Relaxed surfaces of Ag16ScGa15Se24S8 (P1)

Miller indices refer to the conventional cell with roughly a = 12.4 Å, b = 13.3 Å, c = 12.0 Å, alpha = 63.1°, beta = 61.1°, gamma = 76.9°. A slab's termination, or an adsorbate's site, needn't be the most stable one. Unless it was free, the lattice is the bulk crystal's, which may come from another functional.

A (110) slab (32 Ag, 30 Ga, 16 S, 2 Sc and 48 Se atoms), relaxed in r2SCAN with the first 60 atoms held:
128
Lattice="12.0088 0 0 -0.0103 16.0093 0 0 0 29.3976" pbc="T T F"
Ag 9.062 15.29 11.518
Se 4.539 1.409 11.743
Se 10.648 1.377 11.659
Ga 9.162 3.285 11.732
S 4.226 5.207 11.734
Ga 3.065 7.201 11.717
Ga 9.083 7.202 11.706
Se 10.619 9.065 11.693
Se 4.734 13.211 11.717
Se 10.741 13.219 11.71
Ga 3.002 3.246 11.78
S 10.332 5.261 11.765
Se 4.617 9.048 11.781
Ag 3.044 11.16 11.927
Ag 9.047 11.165 11.934
Ag 6.038 5.103 13.497
Ag 0.028 5.193 13.623
Se 7.627 7.205 13.642
Ga 0.037 9.097 13.629
Se 7.77 3.065 13.708
Se 1.622 7.271 13.655
Ga 6.078 9.058 13.712
S 1.246 11.063 13.698
S 7.249 11.051 13.704
Ga 0.068 13.044 13.719
Ga 6.076 13.038 13.718
Se 1.673 3.095 13.782
Se 1.623 14.888 13.774
Se 7.626 14.893 13.78
Ag 0.059 0.978 13.932
Ag 6.072 1 13.931
Ag 3.042 10.961 15.465
Ag 8.987 11.002 15.519
Se 10.699 8.962 15.612
Se 4.626 13.056 15.648
S 4.258 0.872 15.702
S 10.265 0.882 15.709
Ga 3.074 2.849 15.74
Ga 9.083 2.866 15.728
Se 4.738 8.892 15.722
Se 10.631 13.058 15.663
Ga 3.068 14.901 15.714
Ga 9.079 14.908 15.714
Se 4.629 4.701 15.785
Se 10.62 4.722 15.845
Ag 3.058 6.82 15.915
Ag 9.079 6.875 15.92
Ag 6.073 0.785 17.448
Ag 0.013 0.681 17.507
Se 1.624 2.765 17.671
Se 7.634 2.885 17.664
Ga 0.111 4.622 17.74
Ga 6.089 4.744 17.714
S 1.317 6.566 17.727
S 7.271 6.731 17.706
Sc 0.098 8.679 17.732
Ga 6.084 8.714 17.731
Se 1.731 14.674 17.716
Se 7.738 14.731 17.718
Se 7.618 10.578 17.811
Se 10.841 5.877 7.225
Se 4.747 5.762 7.303
Se 4.888 1.387 7.383
Se 10.941 1.4 7.546
S 4.261 9.517 7.507
S 10.265 9.562 7.454
Se 4.629 13.267 7.804
Se 10.63 13.305 7.796
Ag 9.811 3.663 8.091
Ag 3.695 3.525 8.202
Ga 3.563 7.468 8.21
Ga 9.591 7.512 8.183
Ga 3.404 11.376 8.394
Ga 9.42 11.401 8.386
Ag 3.381 15.674 8.479
Ag 9.321 15.666 8.451
Ag 11.94 9.266 9.342
Ag 5.912 9.165 9.414
Ga 0.01 1.369 9.612
Sc 6.041 1.376 9.583
Ag 11.754 5.237 9.622
Ag 5.757 5.083 9.652
Se 1.74 7.316 9.698
Se 7.775 7.266 9.671
Se 7.495 11.316 9.707
Se 1.48 11.413 9.716
Ga 6.096 13.324 9.715
Ga 0.083 13.453 9.71
S 7.275 15.235 9.729
S 1.265 15.376 9.729
Se 1.573 3.26 9.818
Se 7.755 3.34 9.769
Ag 3.042 15.288 11.513
Se 1.797 10.589 17.807
Ag 0.054 12.523 17.913
Ag 6.024 12.651 17.905
Se 4.517 0.518 19.688
Se 10.5 0.518 19.725
Se 4.752 4.663 19.735
Se 4.622 8.692 19.672
Se 10.456 8.676 19.703
S 10.253 12.546 19.695
Ga 3.091 14.503 19.715
Ga 9.096 14.488 19.713
Se 10.767 4.628 19.751
S 4.329 12.617 19.762
Ag 8.629 6.707 19.889
Ag 2.738 6.783 19.853
Ga 3.099 10.619 19.874
Ga 8.936 10.583 19.913
Ag 2.98 2.691 20.009
Ag 8.955 2.693 20.023
Ga 0.434 0.537 21.021
Ga 6.436 0.542 21.015
Ag 0.334 12.268 20.979
Ag 6.356 12.388 21.11
Ag 0.608 8.365 21.208
Ga 0.562 4.445 21.258
Ga 6.546 4.456 21.254
Ag 6.656 8.352 21.371
Se 1.624 14.64 21.626
Se 7.681 14.692 21.662
S 1.304 2.393 21.907
S 7.275 2.404 21.911
Se 1.939 10.512 21.889
Se 7.881 10.562 21.984
Se 1.697 6.172 22.196
Se 7.699 6.129 22.265

A (110) slab (32 Ag, 30 Ga, 16 S, 2 Sc and 48 Se atoms), relaxed in r2SCAN with the first 61 atoms held:
128
Lattice="12.0088 0 0 -0.0103 16.0093 0 0 0 29.3675" pbc="T T F"
Se 7.618 11.407 11.624
Se 1.619 11.527 11.617
Ga 0.079 1.347 11.684
Sc 6.102 1.312 11.685
Se 7.735 7.306 11.669
Se 1.733 7.364 11.671
Ga 6.105 13.264 11.693
Ga 0.074 13.386 11.668
S 7.311 15.208 11.681
S 1.255 15.373 11.659
Se 1.613 3.211 11.765
Se 7.748 3.27 11.763
Ag 6.011 5.235 11.915
Ag 0.02 5.31 11.864
Ag 3.036 15.271 13.455
Ag 9.062 15.29 13.487
Se 10.648 1.377 13.628
Se 4.539 1.409 13.712
Ga 3.002 3.246 13.749
Ga 9.162 3.285 13.701
S 4.226 5.207 13.703
S 10.332 5.261 13.734
Ga 3.065 7.201 13.686
Ga 9.083 7.202 13.674
Se 4.617 9.048 13.75
Se 10.619 9.065 13.661
Se 4.734 13.211 13.685
Se 10.741 13.219 13.679
Ag 3.044 11.16 13.896
Ag 9.047 11.165 13.902
Ag 6.038 5.103 15.465
Ag 0.028 5.193 15.592
Se 7.627 7.205 15.611
Se 1.622 7.271 15.624
Ga 0.037 9.097 15.597
Se 7.77 3.065 15.677
Ga 6.078 9.058 15.68
S 1.246 11.063 15.666
S 7.249 11.051 15.672
Ga 0.068 13.044 15.688
Ga 6.076 13.038 15.686
Se 1.623 14.888 15.742
Se 7.626 14.893 15.748
Se 1.673 3.095 15.751
Ag 0.059 0.978 15.901
Ag 6.072 1 15.9
Ag 3.042 10.961 17.434
Ag 8.987 11.002 17.488
Se 10.699 8.962 17.581
Se 4.626 13.056 17.617
Se 10.631 13.058 17.631
S 4.258 0.872 17.671
S 10.265 0.882 17.678
Ga 3.074 2.849 17.708
Ga 9.083 2.866 17.696
Se 4.738 8.892 17.691
Ga 3.068 14.901 17.682
Ga 9.079 14.908 17.683
Se 4.629 4.701 17.753
Se 10.62 4.722 17.813
Ag 3.058 6.82 17.883
Se 1.651 15.933 7.17
Se 7.704 15.964 7.176
S 1.233 3.676 7.455
S 7.277 3.7 7.466
Se 1.939 11.572 7.499
Se 7.923 11.583 7.51
Se 1.647 7.436 7.742
Se 7.621 7.448 7.753
Ga 0.516 1.623 8.144
Ga 6.516 1.65 8.099
Ag 0.62 13.729 8.108
Ag 6.637 13.764 8.108
Ga 0.418 5.55 8.353
Ga 6.409 5.55 8.363
Ag 0.346 9.786 8.37
Ag 6.334 9.798 8.39
Ag 2.871 3.444 9.373
Ag 8.952 3.414 9.35
Se 4.675 1.486 9.539
Ag 2.715 15.323 9.509
Ag 8.7 15.341 9.527
Ga 2.999 11.525 9.57
Ga 8.995 11.504 9.574
Se 10.738 1.443 9.672
Se 4.486 5.561 9.689
Se 10.497 5.574 9.663
Ga 3.083 7.598 9.676
Ga 9.078 7.596 9.672
S 4.259 9.521 9.689
S 10.267 9.513 9.655
Se 4.591 13.389 9.786
Se 10.569 13.393 9.767
Ag 0.049 9.448 11.421
Ag 6.013 9.344 11.479
Ag 9.089 6.858 17.871
Se 1.582 2.722 19.625
Se 7.582 2.823 19.602
S 7.284 6.72 19.64
S 1.29 6.574 19.675
Sc 0.071 8.637 19.735
Ga 6.094 8.639 19.687
Se 7.464 10.693 19.683
Se 1.583 10.765 19.726
Se 1.774 14.819 19.727
Se 7.74 14.818 19.698
Ag 11.656 0.839 19.833
Ag 5.692 0.908 19.802
Ga 0.037 4.603 19.831
Ga 6.023 4.721 19.79
Ag 5.927 12.871 19.967
Ag 11.965 12.884 19.984
Ag 9.368 6.43 20.955
Ag 3.386 6.458 20.954
Ga 3.507 10.762 21.028
Ga 9.35 10.704 21.056
Ga 3.592 14.634 21.224
Ga 9.537 14.611 21.211
Ag 3.664 2.525 21.268
Ag 9.629 2.479 21.275
Se 4.647 8.802 21.611
Se 10.47 8.81 21.756
Se 10.939 4.641 21.88
Se 4.977 4.684 21.869
S 4.347 12.606 21.944
S 10.276 12.565 21.865
Se 4.756 0.325 22.187
Se 10.7 0.283 22.208

A (1-10) slab (32 Ag, 30 Ga, 16 S, 2 Sc and 48 Se atoms), relaxed in r2SCAN with the first 62 atoms held:
128
Lattice="12.0088 0 0 -0.0118 16.081 0 0 0 29.188" pbc="T T F"
Se 1.601 8.26 11.457
Se 7.736 8.266 11.515
Se 1.613 0.375 11.636
Ga 3.062 2.307 11.567
Ga 9.071 2.32 11.583
Se 7.758 4.349 11.621
Ga 2.99 6.285 11.649
S 1.232 12.392 11.603
S 7.238 12.399 11.613
Ag 3.03 14.166 11.576
Ag 9.036 14.172 11.571
Se 1.662 4.277 11.657
Ga 9.15 6.336 11.684
Ag 2.97 10.578 11.698
Ag 9.034 10.629 11.652
Se 7.622 0.391 11.756
Se 4.617 2.409 13.416
Se 10.608 2.35 13.443
Ga 0.099 0.453 13.493
Ag 5.999 8.271 13.486
Ga 6.077 0.488 13.612
Ag 6.027 4.721 13.636
S 4.214 6.486 13.6
Ag 0.009 8.328 13.557
Ga 0.059 12.536 13.584
Ga 6.06 12.535 13.59
Se 10.726 14.544 13.598
Se 4.724 14.552 13.605
Ag 0.017 4.602 13.735
S 10.32 6.46 13.656
Se 4.614 10.598 13.759
Se 10.618 10.613 13.755
S 1.306 0.62 15.429
Se 1.609 12.621 15.438
Se 7.615 12.627 15.433
Ag 3.046 2.447 15.54
Se 7.723 8.68 15.532
S 7.259 0.654 15.592
Ag 9.067 2.446 15.594
Ga 3.053 6.661 15.586
Ga 9.072 6.673 15.586
Se 1.721 8.682 15.589
Ga 3.062 10.694 15.607
Ga 9.06 10.694 15.6
Ag 9.028 14.937 15.633
Se 7.615 4.743 15.743
Ag 3.045 14.907 15.655
Se 1.61 4.735 15.81
Se 4.605 6.744 17.433
Se 10.607 6.834 17.443
Sc 0.086 0.783 17.537
Ag 5.995 9.048 17.525
Ag 6.04 12.635 17.538
Ga 6.073 0.786 17.572
Se 4.727 2.803 17.59
Ga 6.067 4.82 17.596
Ga 0.026 4.906 17.628
Ag 0.046 9.115 17.624
S 4.238 10.856 17.583
S 10.239 10.862 17.573
Ag 0.044 12.638 17.56
Se 10.688 2.918 17.65
Se 1.436 3.742 7.03
Se 7.541 3.864 7.089
Se 1.773 16.079 7.331
Se 7.755 0.047 7.409
S 7.212 8.074 7.381
S 1.13 8.09 7.534
Se 1.515 12.268 7.748
Se 7.514 12.3 7.764
Ag 2.309 5.964 8.035
Ga 2.595 2.11 8.108
Ga 8.615 2.156 8.127
Ag 8.498 6.091 8.131
Ag 2.665 9.833 8.241
Ag 8.624 9.84 8.23
Ga 2.72 14.175 8.339
Ga 8.721 14.204 8.36
Ag 6.309 4.339 9.343
Ag 0.165 0.536 9.395
Ag 0.303 4.151 9.351
Ag 6.181 0.592 9.521
Ga 0.136 8.134 9.495
Sc 6.126 8.099 9.455
Se 4.71 14.328 9.541
Se 10.726 14.264 9.539
S 10.28 2.237 9.624
S 4.26 2.265 9.6
Ga 0.031 12.166 9.638
Se 4.398 6.159 9.693
Se 10.744 10.188 9.659
Se 4.724 10.298 9.691
Ga 6.023 12.258 9.651
Se 10.61 6.235 9.751
Se 10.501 14.87 17.762
Se 4.585 14.966 17.753
Se 7.571 0.867 19.472
Ga 9.022 11.046 19.532
Ga 3.033 11.061 19.549
Se 1.684 0.908 19.552
S 1.26 4.908 19.578
S 7.286 4.886 19.554
Se 1.719 8.966 19.648
Se 7.688 8.964 19.584
Se 7.672 12.989 19.597
Se 1.764 13.061 19.562
Ag 3.158 6.593 19.676
Ag 9.143 6.63 19.667
Ga 9.066 15.024 19.725
Ga 3.199 15.098 19.789
Ag 3.427 2.928 19.938
Ag 9.263 2.926 19.933
Ga 5.719 9.017 20.821
Ga 11.711 9.033 20.811
Ag 11.497 1.083 21.031
Ag 11.637 13.381 20.964
Ga 5.646 4.985 21.077
Ga 11.619 5.003 21.089
Ag 5.623 13.283 21.11
Ag 5.529 1.083 21.165
Se 10.511 10.942 21.418
Se 4.478 10.885 21.47
S 10.121 15.156 21.649
S 4.195 15.128 21.744
Se 4.756 7.09 21.773
Se 10.731 7.115 21.773
Se 4.625 3.304 22.213
Se 10.58 3.289 22.156

A (011) slab (32 Ag, 30 Ga, 16 S, 2 Sc and 48 Se atoms), relaxed in r2SCAN with the first 72 atoms held:
128
Lattice="12.4332 0 0 -2.8485 12.9125 0 0 0 34.0557" pbc="T T F"
S 8.31 9.236 11.938
Ga 11.807 1.071 12.213
Se 3.801 2.662 12.244
Ag 1.864 4.494 12.215
Se 6.089 5.824 12.216
Ag 3.97 7.398 12.184
Ga 6.569 10.734 12.197
Se -1.577 12.493 12.319
S 2.117 11.962 13.118
Ga 3.242 0.578 13.313
Se -0.038 8.44 13.345
Ag -2.143 10.026 13.27
Ga 5.594 3.787 13.417
Ag 8.105 7.181 13.392
Se 7.471 2.268 13.548
Se 9.996 5.299 13.528
S 11.189 1.696 14.351
Se 6.173 11.125 14.548
Ag 4.067 12.714 14.544
Ga 9.446 3.195 14.596
Ga -0.601 6.448 14.603
Ag 1.843 9.944 14.614
Se 1.278 4.94 14.738
Se 3.745 8.025 14.763
S 4.97 4.4 15.549
Se 2.872 0.989 15.643
Ag 0.713 2.485 15.749
Ga 3.234 5.897 15.792
Ga 5.627 9.129 15.807
Ag 8.147 12.522 15.796
Se 7.464 7.566 15.919
Se 9.968 10.583 15.856
S -1.22 7.078 16.732
Se 9.058 3.605 16.947
Ga 9.421 8.515 16.947
Ag 4.78 2.331 17.007
Ag 6.92 5.13 16.968
Sc -0.586 11.85 17.048
Se 6.68 0.442 17.139
Se 1.42 10.266 17.187
S 5.118 9.773 17.965
Se 2.851 6.284 18.146
Ag 0.727 7.839 18.144
Ga 8.499 1.62 18.21
Ag 10.999 5.031 18.196
Ga 3.361 11.23 18.215
Se 10.416 0.16 18.321
Se 0.461 3.162 18.329
Se 9.121 8.953 19.306
Ag 7.099 10.617 19.279
S -1.252 12.548 19.289
Ga 2.297 4.302 19.409
Ag 4.762 7.713 19.382
Ga -0.13 1.124 19.489
Se 4.184 2.796 19.533
Se 6.681 5.848 19.53
S 7.882 2.252 20.345
Se 2.901 11.671 20.549
Ag 3.655 0.343 20.552
Ga 6.143 3.744 20.592
Ga 8.526 6.996 20.595
Ag -1.429 10.406 20.615
Se 10.412 5.495 20.725
Se 0.486 8.542 20.726
S 1.677 4.942 21.537
Ag 7.664 0.2 21.813
Se 11.889 1.53 21.814
Ag 9.77 3.104 21.782
Ga -0.064 6.44 21.795
Ga 2.326 9.689 21.812
Se 6.753 11.28 21.843
Se 4.223 8.198 21.917
Se 10.5 1.624 7.635
Se 0.693 4.553 7.653
Se 9.526 10.249 8.245
S 1.81 0.888 8.276
Ga 0.198 2.398 8.624
Se 4.575 4.359 8.602
Se 7.301 7.134 8.568
Ag 8.255 12.32 8.804
Ag 3.902 1.808 9.097
Ga 2.395 5.136 9.078
Se 6.187 0.129 9.289
Sc 8.613 1.38 9.348
Ag 5.556 8.582 9.513
Ag -1.239 11.742 9.669
Se 10.841 7.01 9.839
Ga 8.983 8.549 9.772
Se 0.893 10.085 9.81
S 8.069 3.646 9.93
Ga 6.453 5.292 9.88
S 2.096 6.581 10.781
Ag 6.109 2.159 10.925
Ag 10.182 4.672 10.865
Ga 0.234 8.037 10.946
Ga 2.592 11.37 10.906
Se -0.154 3.043 10.987
Se 7.032 12.889 11.229
Se 4.496 9.887 11.31
S 7.91 7.664 22.699
Se 5.562 4.156 22.893
Ga 6.148 9.201 23.034
Ga 8.602 12.35 22.975
Se 3.301 1.016 23.127
Se -1.913 10.947 23.138
Ag 1.359 2.862 23.235
Ag 3.42 5.901 23.219
Ag 7.755 5.335 23.503
Ag 10.06 8.47 23.627
S 1.739 10.322 23.94
Ga 5.093 2.201 24.241
Se -0.46 6.758 24.15
Se 7.009 0.627 24.391
Ga -0.474 4.328 24.397
Ga -0.007 11.873 24.444
Ga 9.134 1.604 24.502
Se 9.541 3.896 24.649
Ag 1.835 7.952 24.794
Ag 4.016 10.871 24.858
S 10.951 0.419 25.053
Se 5.862 9.163 25.391
Ag 6.992 11.308 25.555
Se 3.722 6.553 25.762
Ga 3.091 4.377 25.933
Ag 1.48 1.185 26.239
S 4.587 2.798 26.328
Se 0.832 3.611 26.323
Se -0.385 11.872 26.687

A (011) slab (32 Ag, 30 Ga, 16 S, 2 Sc and 48 Se atoms), relaxed in r2SCAN with the first 72 atoms held:
128
Lattice="12.4332 0 0 -2.8485 12.9125 0 0 0 34.0557" pbc="T T F"
S 8.31 9.236 11.938
Ga 11.807 1.071 12.213
Se 3.801 2.662 12.244
Ag 1.864 4.494 12.215
Se 6.089 5.824 12.216
Ag 3.97 7.398 12.184
Ga 6.569 10.734 12.197
Se -1.577 12.493 12.319
S 2.117 11.962 13.118
Ga 3.242 0.578 13.313
Se -0.038 8.44 13.345
Ag -2.143 10.026 13.27
Ga 5.594 3.787 13.417
Ag 8.105 7.181 13.392
Se 7.471 2.268 13.548
Se 9.996 5.299 13.528
S 11.189 1.696 14.351
Se 6.173 11.125 14.548
Ag 4.067 12.714 14.544
Ga 9.446 3.195 14.596
Ga -0.601 6.448 14.603
Ag 1.843 9.944 14.614
Se 1.278 4.94 14.738
Se 3.745 8.025 14.763
S 4.97 4.4 15.549
Se 2.872 0.989 15.643
Ag 0.713 2.485 15.749
Ga 3.234 5.897 15.792
Ga 5.627 9.129 15.807
Ag 8.147 12.522 15.796
Se 7.464 7.566 15.919
Se 9.968 10.583 15.856
S -1.22 7.078 16.732
Se 9.058 3.605 16.947
Ga 9.421 8.515 16.947
Ag 4.78 2.331 17.007
Ag 6.92 5.13 16.968
Sc -0.586 11.85 17.048
Se 6.68 0.442 17.139
Se 1.42 10.266 17.187
S 5.118 9.773 17.965
Se 2.851 6.284 18.146
Ag 0.727 7.839 18.144
Ga 8.499 1.62 18.21
Ag 10.999 5.031 18.196
Ga 3.361 11.23 18.215
Se 10.416 0.16 18.321
Se 0.461 3.162 18.329
Se 9.121 8.953 19.306
Ag 7.099 10.617 19.279
S -1.252 12.548 19.289
Ga 2.297 4.302 19.409
Ag 4.762 7.713 19.382
Ga -0.13 1.124 19.489
Se 4.184 2.796 19.533
Se 6.681 5.848 19.53
S 7.882 2.252 20.345
Se 2.901 11.671 20.549
Ag 3.655 0.343 20.552
Ga 6.143 3.744 20.592
Ga 8.526 6.996 20.595
Ag -1.429 10.406 20.615
Se 10.412 5.495 20.725
Se 0.486 8.542 20.726
S 1.677 4.942 21.537
Ag 7.664 0.2 21.813
Se 11.889 1.53 21.814
Ag 9.77 3.104 21.782
Ga -0.064 6.44 21.795
Ga 2.326 9.689 21.812
Se 6.753 11.28 21.843
Se 4.223 8.198 21.917
Se 10.496 1.623 7.634
Se 0.698 4.546 7.649
Se 9.543 10.251 8.248
S 1.802 0.889 8.283
Ga 0.188 2.398 8.63
Se 4.573 4.364 8.601
Se 7.308 7.132 8.567
Ag 8.268 12.322 8.796
Ag 3.893 1.813 9.115
Ga 2.395 5.14 9.079
Se 6.183 0.131 9.29
Sc 8.608 1.379 9.35
Ag 5.563 8.584 9.508
Ag -1.226 11.743 9.681
Se 10.843 7.009 9.836
Ga 8.984 8.549 9.773
Se 0.896 10.082 9.81
S 8.068 3.646 9.928
Ga 6.452 5.293 9.881
S 2.094 6.582 10.782
Ag 6.113 2.157 10.932
Ag 10.176 4.675 10.87
Ga 0.232 8.036 10.949
Ga 2.594 11.37 10.908
Se -0.158 3.046 10.989
Se 7.039 12.884 11.221
Se 4.498 9.886 11.304
S 7.916 7.663 22.7
Se 5.577 4.172 22.894
Ga 6.15 9.199 23.033
Ga 8.605 12.347 22.976
Se 3.313 1.027 23.124
Se -1.908 10.945 23.138
Ag 1.38 2.867 23.184
Ag 3.413 5.892 23.219
Ag 7.793 5.32 23.496
Ag 10.073 8.46 23.63
S 1.741 10.331 23.939
Ga 5.098 2.222 24.245
Se -0.444 6.744 24.152
Se 7.02 0.65 24.391
Ga -0.006 11.886 24.44
Ga 9.153 1.614 24.51
Ga -0.389 4.306 24.455
Se 9.597 3.897 24.63
Ag 1.839 7.959 24.795
Ag 4.021 10.896 24.848
S 10.962 0.413 25.054
Se 5.851 9.169 25.388
Ag 6.991 11.309 25.554
Se 3.724 6.544 25.753
Ga 3.065 4.379 25.982
Ag 1.49 1.251 26.266
S 4.575 2.798 26.333
Se 0.81 3.667 26.476
Se -0.396 11.916 26.678

A (112) slab (32 Ag, 30 Ga, 16 S, 2 Sc and 48 Se atoms), relaxed in r2SCAN with the first 64 atoms held:
128
Lattice="16.0093 0 0 -1.2746 16.0305 0 0 0 28.2814" pbc="T T F"
Ag 3.738 2.2 11.743
Ag 7.866 1.8 11.832
Ga 11.875 1.992 11.834
Ga 15.841 2.005 11.838
Ag 3.575 5.786 11.806
Ga 7.539 6.014 11.84
Ag 15.46 6.201 11.824
Ag -0.722 9.82 11.815
Ga 3.25 9.995 11.83
Ga 7.207 10.021 11.831
Ag 11.147 10.269 11.803
Ag 10.947 13.807 11.808
Ga -1.102 14.018 11.825
Ga 2.853 13.955 11.76
Ag 6.837 14.248 11.802
Ga 11.455 5.987 11.916
S 13.859 2.009 13.015
S 5.227 10.032 13.012
S 0.892 14 12.985
S 9.481 5.953 13.087
Se 4.69 13.991 13.296
Se 10.019 1.874 13.372
Se 1.683 2.056 13.388
Se 5.677 6.026 13.376
Se 13.365 6.059 13.4
Se 1.399 9.949 13.385
Se 9.053 10.086 13.388
Se 13.061 13.952 13.379
Se 5.78 2.106 13.454
Se 1.523 6.008 13.502
Se 13.217 10.011 13.498
Se 8.898 14.017 13.499
Ag 14.062 0.21 14.77
Ag 13.765 3.785 14.818
Ga 1.699 3.998 14.836
Ga 5.645 4.089 14.803
Ag 9.55 4.094 14.791
Ag 9.432 7.822 14.786
Ga 1.357 8.018 14.844
Ga 13.395 8.002 14.842
Ag 5.316 8.285 14.826
Ag 5.1 11.801 14.827
Ga 9.072 12.015 14.839
Ga 13.052 12.021 14.839
Ag 0.997 12.236 14.797
Ag 0.865 15.786 14.772
Sc 4.789 16.016 14.86
Ga 8.846 16.008 14.871
S 3.681 4.019 16.012
S -0.629 8.026 16.027
S 11.059 12.028 16.011
S 6.903 16.02 16.078
Se 11.979 0.046 16.383
Se -0.145 3.943 16.392
Se 11.648 3.934 16.435
Se 7.473 4.061 16.386
Se 11.533 7.92 16.377
Se 3.216 8.068 16.388
Se 7.218 11.952 16.39
Se 14.906 12.089 16.387
Se 0.07 0 16.497
Se 7.38 8.013 16.5
Se 3.037 12.023 16.527
Se 2.832 15.937 16.508
Se 5.851 1.994 7.539
Se 13.112 9.911 7.53
Se 8.87 14.019 7.546
Se 1.532 6.035 7.56
Sc 13.382 7.867 8.975
Ga 5.959 0.397 9.246
Ga 1.642 4.413 9.232
Ga 9.004 12.411 9.244
Ga 5.75 3.582 9.251
Ga 1.561 7.576 9.341
Ga 13.095 11.407 9.295
Ga 8.785 15.596 9.267
S 8.011 0.018 10.106
S 3.693 4.018 10.076
S -0.479 8.042 10.101
S 11.06 12.033 10.073
Se 2.69 15.866 10.239
Se 12.055 0.131 10.258
Se 15.668 3.868 10.259
Se 7.729 4.15 10.267
Se 3.572 8.132 10.28
Se 7.018 11.886 10.269
Se -0.943 12.12 10.257
Se 11.391 7.89 10.424
Se 0.006 0.001 10.522
Se 11.671 4.02 10.549
Se 7.388 8.016 10.522
Se 2.963 11.945 10.455
Ag 14.97 6.071 17.649
Ag 10.661 10.063 17.631
Ag 8.454 1.983 17.663
Ag 3.258 2.095 17.679
Ag 4.08 5.944 17.68
Ag -0.23 9.967 17.669
Ag 11.469 13.93 17.687
Ag 6.341 14.091 17.683
Ga 11.614 5.957 17.821
Ga -0.04 2.012 17.879
Ga 11.792 1.964 17.866
Ga 7.425 5.993 17.872
Ga 3.113 9.993 17.88
Ga 7.313 10.023 17.879
Ga 14.81 14.013 17.887
Ga 2.932 14.005 17.965
S 9.529 5.985 18.944
S 13.876 1.989 18.973
S 5.215 10.004 18.975
S 0.854 13.995 19.067
Se 10.188 1.361 19.514
Se 1.537 2.631 19.548
Se 5.826 5.373 19.522
Se 13.202 6.604 19.478
Se 1.505 9.359 19.515
Se 8.938 10.628 19.506
Se 13.205 13.384 19.532
Se 4.598 14.63 19.547
Ag 9.469 8.244 19.646
Ag 2.022 0.238 19.734
Ag 9.659 3.743 19.68
Ag 13.761 4.239 19.675
Ag 5.309 7.755 19.69
Ag 0.946 11.728 19.728
Ag 5.127 12.252 19.691
Ag 12.694 15.769 19.692
